Relaxed structures from a DFT study of these cases:
- bis(ethylcyclopentadienyl)ruthenium adsorbed on a full inhibitor layer of 1-hexyne (bound by BuCCH → C6H9* + ½ H2; 6.1 per nm²) on bare Cu(111)
- the reaction Ru(EtCp)2 → C14H17Ru* + H* (by C-H scission; Ru(EtCp)2 = bis(ethylcyclopentadienyl)ruthenium) at a full inhibitor layer of 1-hexyne (bound by BuCCH → C6H9* + ½ H2; 6.1 per nm²) on bare Cu(111)
- the reaction Ru(EtCp)2 → Ru(EtCp)* + EtCp* (Ru(EtCp)2 = bis(ethylcyclopentadienyl)ruthenium) at a full inhibitor layer of 1-hexyne (bound by BuCCH → C6H9* + ½ H2; 6.1 per nm²) on bare Cu(111)
- bis(ethylcyclopentadienyl)ruthenium adsorbed on a full inhibitor layer of 1-hexyne (bound by BuCCH → C6H9* + ½ H2; 6.1 per nm²), less one molecule per cell, on bare Cu(111)
- the reaction Ru(EtCp)2 → C14H17Ru* + H* (by C-H scission; Ru(EtCp)2 = bis(ethylcyclopentadienyl)ruthenium) at a full inhibitor layer of 1-hexyne (bound by BuCCH → C6H9* + ½ H2; 6.1 per nm²), less one molecule per cell, on bare Cu(111)

They can include metastable forms and reference structures, such as a clean host or a free molecule. Learned potentials proposed many of the starting structures, and made any amorphous part.

A slab (C62Cu108H90Ru), relaxed in r2SCAN+rVV10 with the first 54 atoms held:
261
Lattice="13.0813 0 0 -6.5407 11.3288 0 0 0 32.5" pbc="T T F"
Cu 2.907 0 6
Cu 7.267 0 6
Cu 11.628 0 6
Cu 0.727 1.259 6
Cu 5.087 1.259 6
Cu 9.448 1.259 6
Cu -1.454 2.518 6
Cu 2.907 2.518 6
Cu 7.267 2.518 6
Cu 0.727 3.776 6
Cu 5.087 3.776 6
Cu 9.448 3.776 6
Cu -1.454 5.035 6
Cu 2.907 5.035 6
Cu 7.267 5.035 6
Cu -3.634 6.294 6
Cu 0.727 6.294 6
Cu 5.087 6.294 6
Cu -1.454 7.553 6
Cu 2.907 7.553 6
Cu 7.267 7.553 6
Cu -3.634 8.811 6
Cu 0.727 8.811 6
Cu 5.087 8.811 6
Cu -5.814 10.07 6
Cu -1.453 10.07 6
Cu 2.907 10.07 6
Cu 1.454 0 8.056
Cu 5.814 0 8.056
Cu 10.174 0 8.056
Cu -0.727 1.259 8.056
Cu 3.634 1.259 8.056
Cu 7.994 1.259 8.056
Cu 1.454 2.518 8.056
Cu 5.814 2.518 8.056
Cu 10.174 2.518 8.056
Cu -0.727 3.776 8.056
Cu 3.634 3.776 8.056
Cu 7.994 3.776 8.056
Cu -2.907 5.035 8.056
Cu 1.454 5.035 8.056
Cu 5.814 5.035 8.056
Cu -0.727 6.294 8.056
Cu 3.634 6.294 8.056
Cu 7.994 6.294 8.056
Cu -2.907 7.553 8.056
Cu 1.454 7.553 8.056
Cu 5.814 7.553 8.056
Cu -5.087 8.811 8.056
Cu -0.727 8.811 8.056
Cu 3.634 8.811 8.056
Cu -2.907 10.07 8.056
Cu 1.454 10.07 8.056
Cu 5.814 10.07 8.056
Cu 2.173 1.248 10.067
Cu 6.535 1.252 10.063
Cu 10.885 1.25 10.075
Cu -0.005 2.499 10.133
Cu 4.352 2.504 10.111
Cu 8.718 2.48 10.135
Cu -2.177 3.772 10.101
Cu 2.164 3.757 10.116
Cu 6.536 3.77 10.135
Cu 0.002 5.032 10.073
Cu 4.356 5.029 10.071
Cu 8.727 5 10.082
Cu -2.188 6.286 10.139
Cu 2.173 6.275 10.103
Cu 6.538 6.292 10.119
Cu -0.006 7.547 10.13
Cu 4.359 7.534 10.11
Cu 8.699 7.536 10.129
Cu -2.186 8.798 10.065
Cu 2.177 8.828 10.089
Cu 6.545 8.781 10.096
Cu 4.348 10.033 10.098
Cu -4.366 10.053 10.115
Cu 0 10.068 10.125
Cu -2.196 11.312 10.114
Cu 6.528 11.308 10.111
Cu 8.722 0.01 10.183
Cu 5.067 1.237 12.128
Cu 2.898 2.511 12.138
Cu 7.272 2.533 12.15
Cu 11.639 2.482 12.121
Cu 9.462 3.729 12.137
Cu -1.444 5.037 12.142
Cu 2.902 5 12.142
Cu 7.279 5.002 12.142
Cu 5.085 6.284 12.137
Cu 2.926 7.532 12.094
Cu -3.635 8.797 12.131
Cu 5.105 8.776 12.146
Cu -1.463 10.076 12.143
Cu 7.269 10.06 12.136
Cu 5.08 11.313 12.103
Cu 7.245 0.034 12.183
Cu 0.7 1.222 12.172
Cu 0.707 3.757 12.168
Cu 5.065 3.757 12.158
Cu 9.455 6.247 12.16
Cu 0.742 6.317 12.155
Cu -1.472 7.562 12.182
Cu 0.722 8.839 12.154
Cu 2.923 10.1 12.243
Cu -3.664 11.32 12.156
Cu 7.262 7.541 12.334
Cu 9.503 1.309 12.44
H 3.753 11.262 13.156
C 2.207 1.17 13.57
C 6.528 1.203 13.566
C 0.135 4.914 13.587
C 4.405 4.929 13.558
C 8.044 5.932 13.633
C 2.23 8.471 13.562
C -2.136 8.728 13.587
C 6.506 8.869 13.624
C 10.188 2.626 14.02
H 11.287 2.757 14.093
H 9.812 3.659 14.153
C 1.786 9.334 14.347
C 2.373 1.984 14.498
C 6.437 2.002 14.517
C -0.016 5.793 14.456
C 4.449 5.774 14.471
C -2.383 9.45 14.568
C 6.489 9.597 14.629
C 8.322 6.32 14.775
H -0.146 7.736 15.199
H 10.173 0.853 15.306
C 9.799 1.88 15.327
H 1.514 11.194 15.266
H 8.716 1.828 15.424
H 1.908 3.74 15.51
H 3.637 7.366 15.523
C 1.446 10.131 15.508
C 2.545 2.852 15.642
H 3.575 3.227 15.644
H 5.665 3.636 15.551
C 4.461 6.647 15.625
C -0.255 6.706 15.554
H 5.38 7.248 15.601
H -5.954 11.296 15.641
H -2.28 11.255 15.6
C 6.377 2.817 15.71
C -2.697 10.248 15.737
H 5.401 10.998 15.692
H 0.395 9.96 15.771
H -3.786 10.384 15.79
C 6.378 10.499 15.755
H 7.347 3.311 15.854
H -1.304 6.602 15.857
H -4.401 8.017 15.881
C 8.702 6.928 16.026
H -3.332 6.672 16.235
C 10.44 2.646 16.444
H 3.394 9.976 16.425
H 1.675 6.719 16.511
H 9.138 4.433 16.641
H -0.759 1.518 16.727
C 2.35 9.773 16.692
C 0.646 6.454 16.769
H 6.537 1.037 16.923
H 4.945 1.768 16.927
C -1.323 2.411 16.924
C 10.069 3.951 16.885
H 3.477 5.209 16.883
C 4.35 5.862 16.939
H 2.286 8.695 16.854
H 2.755 1.202 17.016
H 1.161 1.909 16.972
C 6.014 1.998 16.959
C 2.222 2.154 16.966
H 5.222 5.208 17.026
H 0.649 5.385 16.978
C -2.18 9.631 17.043
H -1.088 9.607 17.018
H -2.501 8.588 17.1
C 6.524 9.825 17.126
C 7.848 6.567 17.25
H 6.872 7.044 17.151
H 5.761 9.046 17.213
H 7.493 9.319 17.166
H 7.657 5.49 17.287
C -0.855 3.574 17.598
C -1.907 4.539 17.569
H 8.843 0.225 17.896
H 0.497 8.262 17.945
H -1.867 5.526 17.998
C 0.172 7.221 18.004
H -0.921 7.268 17.996
C 1.983 10.508 17.973
H 0.109 3.7 18.057
H 2.101 3.981 18.094
H 3.336 7.344 18.108
H 0.891 10.523 18.082
H 4.225 0.088 18.226
H 0.599 0.266 18.166
C 2.559 2.99 18.19
H 3.637 3.176 18.219
C 4.243 6.739 18.176
H 5.071 7.455 18.197
C 6.376 2.711 18.254
H 7.464 2.837 18.283
H 5.95 3.72 18.251
H -3.731 10.393 18.324
C -2.635 10.373 18.29
C 6.404 10.796 18.29
H 5.426 11.288 18.262
C 8.522 7.009 18.541
H -4.343 8.081 18.486
H -3.589 6.508 18.618
Ru 10.557 2.855 18.736
H 3.687 9.783 19.098
C 2.6 9.845 19.198
C 0.627 6.607 19.319
H 2.227 8.827 19.315
H 0.253 5.584 19.418
H 1.714 6.566 19.39
H 6.249 0.93 19.491
H 4.806 1.93 19.539
C 5.896 1.965 19.493
H 1.014 2.216 19.498
C 2.101 2.34 19.489
H 3.407 5.241 19.513
C 4.24 5.945 19.476
H 2.54 1.346 19.611
H 5.159 5.366 19.585
C -2.085 9.758 19.57
H -0.991 9.76 19.566
C 6.613 10.145 19.65
H -2.408 8.72 19.683
H -5.493 9.656 19.714
H 8.374 1.157 19.815
C 7.701 6.715 19.785
H 6.749 7.245 19.765
H 7.48 5.648 19.855
H 5.854 9.384 19.852
C 9.202 1.778 20.103
H 2.377 10.383 20.119
H 0.26 7.179 20.174
H 10.906 0.336 20.259
C 10.54 1.345 20.34
H 8.263 3.8 20.296
H 4.16 6.603 20.345
H 6.249 2.434 20.413
H 2.38 2.938 20.36
C 9.142 3.18 20.362
H -2.415 10.311 20.453
H 6.564 10.883 20.453
H -2.72 5.744 20.568
H 8.227 7.009 20.696
C 11.299 2.479 20.752
C 10.442 3.625 20.764
H -0.735 2.484 21.017
C -2.279 4.997 21.235
H -1.196 5.124 21.175
C -2.754 5.247 22.667
H 9.242 5.152 22.737
H -2.477 6.248 23.003
H -2.313 4.523 23.355

A slab (C48Cu108H72), relaxed in r2SCAN+rVV10 with the first 54 atoms held:
228
Lattice="13.0813 0 0 -6.5407 11.3288 0 0 0 27.5" pbc="T T F"
Cu 2.907 0 6
Cu 7.267 0 6
Cu 11.628 0 6
Cu 0.727 1.259 6
Cu 5.087 1.259 6
Cu 9.448 1.259 6
Cu -1.454 2.518 6
Cu 2.907 2.518 6
Cu 7.267 2.518 6
Cu 0.727 3.776 6
Cu 5.087 3.776 6
Cu 9.448 3.776 6
Cu -1.454 5.035 6
Cu 2.907 5.035 6
Cu 7.267 5.035 6
Cu -3.634 6.294 6
Cu 0.727 6.294 6
Cu 5.087 6.294 6
Cu -1.454 7.553 6
Cu 2.907 7.553 6
Cu 7.267 7.553 6
Cu -3.634 8.811 6
Cu 0.727 8.811 6
Cu 5.087 8.811 6
Cu -5.814 10.07 6
Cu -1.453 10.07 6
Cu 2.907 10.07 6
Cu 1.454 0 8.055
Cu 5.814 0 8.055
Cu 10.174 0 8.055
Cu -0.727 1.259 8.055
Cu 3.634 1.259 8.055
Cu 7.994 1.259 8.055
Cu 1.454 2.518 8.055
Cu 5.814 2.518 8.055
Cu 10.174 2.518 8.055
Cu -0.727 3.776 8.055
Cu 3.634 3.776 8.055
Cu 7.994 3.776 8.055
Cu -2.907 5.035 8.055
Cu 1.454 5.035 8.055
Cu 5.814 5.035 8.055
Cu -0.727 6.294 8.055
Cu 3.634 6.294 8.055
Cu 7.994 6.294 8.055
Cu -2.907 7.553 8.055
Cu 1.454 7.553 8.055
Cu 5.814 7.553 8.055
Cu -5.087 8.811 8.055
Cu -0.727 8.811 8.055
Cu 3.634 8.811 8.055
Cu -2.907 10.07 8.055
Cu 1.454 10.07 8.055
Cu 5.814 10.07 8.055
Cu 2.175 1.249 10.07
Cu 6.537 1.255 10.071
Cu 10.896 1.251 10.064
Cu 0.007 2.503 10.118
Cu 4.355 2.501 10.119
Cu 8.7 2.514 10.096
Cu -2.173 3.775 10.098
Cu 2.168 3.761 10.123
Cu 6.536 3.774 10.143
Cu 0 5.028 10.08
Cu 4.357 5.028 10.072
Cu 8.718 5.027 10.071
Cu 2.177 6.282 10.124
Cu 6.533 6.296 10.128
Cu -0.004 7.54 10.128
Cu 4.349 7.537 10.127
Cu 8.701 7.535 10.141
Cu -2.185 8.796 10.07
Cu 2.175 8.81 10.078
Cu 6.541 8.783 10.098
Cu -4.363 10.048 10.119
Cu 4.346 10.047 10.11
Cu -0.006 10.06 10.128
Cu -2.193 11.312 10.119
Cu 2.162 11.313 10.129
Cu 6.544 11.307 10.092
Cu -2.181 6.278 10.151
Cu 11.612 0.033 12.089
Cu 5.099 1.236 12.144
Cu 9.482 1.278 12.11
Cu 2.909 2.514 12.146
Cu 11.608 2.481 12.126
Cu 9.481 3.754 12.105
Cu 5.066 6.304 12.147
Cu -3.616 8.804 12.142
Cu 5.083 8.814 12.147
Cu -5.81 10.074 12.129
Cu -1.443 10.077 12.149
Cu 2.886 0 12.153
Cu 7.258 0.027 12.18
Cu 0.693 1.235 12.165
Cu 7.32 2.549 12.174
Cu 0.7 3.742 12.176
Cu 5.076 3.759 12.159
Cu -1.452 4.986 12.195
Cu 2.908 5.008 12.153
Cu 7.283 5.017 12.156
Cu -3.604 6.255 12.172
Cu 0.732 6.295 12.154
Cu -1.453 7.54 12.182
Cu 2.89 7.557 12.157
Cu 0.746 8.813 12.158
Cu 2.928 10.144 12.198
Cu 7.254 7.558 12.343
C 2.177 1.172 13.559
C 6.487 1.247 13.579
C 0.152 4.913 13.602
C 4.428 4.919 13.568
C 8.065 5.934 13.638
C -2.068 8.704 13.59
C 2.315 8.697 13.59
C 6.505 8.887 13.62
C 2.274 9.619 14.431
C 2.352 1.964 14.503
C 6.832 2.014 14.499
C 4.465 5.735 14.506
C 0.114 5.782 14.493
C -2.234 9.55 14.488
C 6.386 9.69 14.56
C 8.465 6.417 14.705
H 4.46 0.099 15.392
H 9.312 0.063 15.436
H 0.535 7.608 15.416
H 0.198 0.196 15.481
H 2.179 3.804 15.454
H 6.991 3.843 15.489
C -0.019 6.682 15.62
H 3.594 7.237 15.645
H 5.345 7.25 15.627
C -2.472 10.427 15.618
C 2.148 10.499 15.579
H 1.115 10.871 15.622
C 2.544 2.79 15.672
C 7.218 2.782 15.665
C 4.475 6.581 15.68
H -1.07 6.985 15.696
H -3.557 10.555 15.738
C 6.177 10.6 15.667
H 5.117 10.891 15.687
H 8.313 2.73 15.77
H 3.624 2.895 15.845
H -4.407 8.148 15.819
C 8.906 7.077 15.91
H -3.081 7.009 15.973
H 0.773 2.32 16.8
H -0.768 9.905 16.836
C 1.858 2.234 16.928
H 5.472 2.498 16.897
H 1.535 5.955 16.924
C 0.444 6.061 16.945
H 3.571 9.511 16.872
C 2.513 9.796 16.893
C -1.862 9.899 16.923
H 2.081 1.165 17.015
H 6.638 1.195 17.005
C 6.545 2.285 16.952
H 0.034 5.049 17.03
H 3.674 5.047 16.962
H 5.415 5.187 17.03
C 4.49 5.773 16.984
H 1.949 8.858 16.959
H -5.418 9.876 17.05
C 6.575 10.004 17.025
H -2.149 8.853 17.06
H 6.148 9 17.117
H 8.462 5.44 17.237
C 8.292 6.52 17.199
H 7.207 6.667 17.172
H 9.325 0.265 18.044
H 4.523 0.426 18.008
H 0.38 7.914 18.044
H -0.009 0.542 18.086
H 2.06 4.016 18.108
C -2.299 10.704 18.139
C 2.224 10.653 18.117
H 1.165 10.936 18.111
H 8.208 2.717 18.241
C 7.129 2.908 18.212
C 2.3 2.952 18.195
H 7.015 3.996 18.163
C 4.36 6.643 18.225
C 0.018 6.886 18.151
H -1.075 6.96 18.157
H 3.407 7.184 18.187
H 5.139 7.415 18.216
H -3.394 10.69 18.197
C 6.129 10.861 18.2
H 5.039 10.965 18.171
H 3.392 2.892 18.27
C 8.877 7.178 18.441
H -4.317 8.265 18.363
H -3.126 6.985 18.468
H 0.582 2.468 19.429
C 2.554 9.944 19.424
C -1.716 10.163 19.438
H -0.623 10.161 19.411
C 1.672 2.393 19.463
C 6.476 2.382 19.483
H 5.4 2.581 19.482
C 4.453 5.841 19.516
C 0.497 6.304 19.473
H 1.588 6.27 19.518
H 1.955 9.037 19.538
H 3.605 9.646 19.457
C 6.557 10.282 19.54
H 1.925 1.338 19.596
H 6.61 1.301 19.575
H 3.668 5.082 19.565
H 0.131 5.282 19.607
H 5.412 5.321 19.585
H -2.039 9.132 19.609
H -5.435 10.194 19.601
C 8.239 6.688 19.731
H 6.142 9.281 19.688
H 8.323 5.601 19.823
H 7.177 6.939 19.762
H 2.013 2.934 20.348
H 0.147 6.896 20.321
H 2.36 10.583 20.288
H -2.027 10.76 20.298
H 6.897 2.849 20.375
H 4.355 6.48 20.397
H 6.228 10.906 20.374
H 8.713 7.134 20.608
